Relaxed surfaces of KZnN (I4/mmm)

Miller indices refer to the conventional cell with roughly a = 9.4 Å, c = 5.3 Å. A slab's termination, or an adsorbate's site, needn't be the most stable one. Unless it was free, the lattice is the bulk crystal's, which may come from another functional.

A (001) slab (16 K, 16 N and 16 Zn atoms), relaxed in r2SCAN+rVV10:
48
Lattice="9.6379 0 0 0 9.6379 0 0 0 24.055" pbc="T T F"
Zn 1.325 1.325 7.816
Zn 8.313 1.325 7.816
K 4.819 1.594 7.777
K 1.594 4.819 7.777
K 8.044 4.819 7.777
K 4.819 8.044 7.777
Zn 1.325 8.313 7.816
Zn 8.313 8.313 7.816
N 2.598 0 7.891
N 7.04 0 7.891
N 0 2.598 7.891
N 0 7.04 7.891
N 4.819 2.228 10.536
Zn 3.487 3.487 10.533
Zn 6.151 3.487 10.533
N 2.228 4.819 10.536
N 7.41 4.819 10.536
Zn 3.487 6.151 10.533
Zn 6.151 6.151 10.533
N 4.819 7.41 10.536
K 3.088 0 10.651
K 6.55 0 10.651
K 0 3.088 10.651
K 0 6.55 10.651
K 4.819 1.731 13.404
K 1.731 4.819 13.404
K 7.907 4.819 13.404
K 4.819 7.907 13.404
N 2.591 0 13.519
N 7.047 0 13.519
Zn 1.332 1.332 13.522
Zn 8.306 1.332 13.522
N 0 2.591 13.519
N 0 7.047 13.519
Zn 1.332 8.306 13.522
Zn 8.306 8.306 13.522
N 4.819 2.221 16.164
Zn 3.494 3.494 16.239
Zn 6.144 3.494 16.239
N 2.221 4.819 16.164
N 7.417 4.819 16.164
Zn 3.494 6.144 16.239
Zn 6.144 6.144 16.239
N 4.819 7.417 16.164
K 3.225 0 16.278
K 6.413 0 16.278
K 0 3.225 16.278
K 0 6.413 16.278

A (101) slab (12 K, 12 N and 12 Zn atoms), relaxed in r2SCAN+rVV10:
36
Lattice="7.3799 0 0 1.0865 7.2994 0 0 0 30.2082" pbc="T T F"
K 6.193 3.754 7.857
N 6.835 5.9 9.001
Zn 5.672 0.364 9.41
K 3.049 2.777 9.529
Zn 1.132 5.61 9.638
N 5.682 2.12 9.99
N 2.769 5.341 10.419
Zn 7.343 1.88 10.761
Zn 2.795 7.096 10.943
K 5.349 4.775 11.104
N 1.612 1.548 11.497
K 4.283 1.477 12.591
K 1.988 4.03 12.765
N 4.605 3.946 13.819
K 0.946 0.837 14.211
Zn 4.577 5.689 14.383
Zn 6.273 3.641 14.51
N 3.549 0.117 14.988
N 0.572 3.435 15.221
Zn 6.314 7.211 15.698
Zn 8.01 5.163 15.826
K 3.174 2.715 15.997
N 7.982 6.906 16.389
K 3.219 6.822 17.443
K 7.218 2.075 17.618
N 2.509 2.005 18.711
K 7.237 6.077 19.104
Zn 2.411 3.756 19.265
Zn 4.157 1.672 19.448
N 2.438 5.511 19.789
N 5.818 1.432 20.218
Zn 4.074 5.242 20.57
K 1.071 0.776 20.68
Zn 5.828 3.189 20.798
N 5.751 4.952 21.208
K 6.394 7.098 22.352
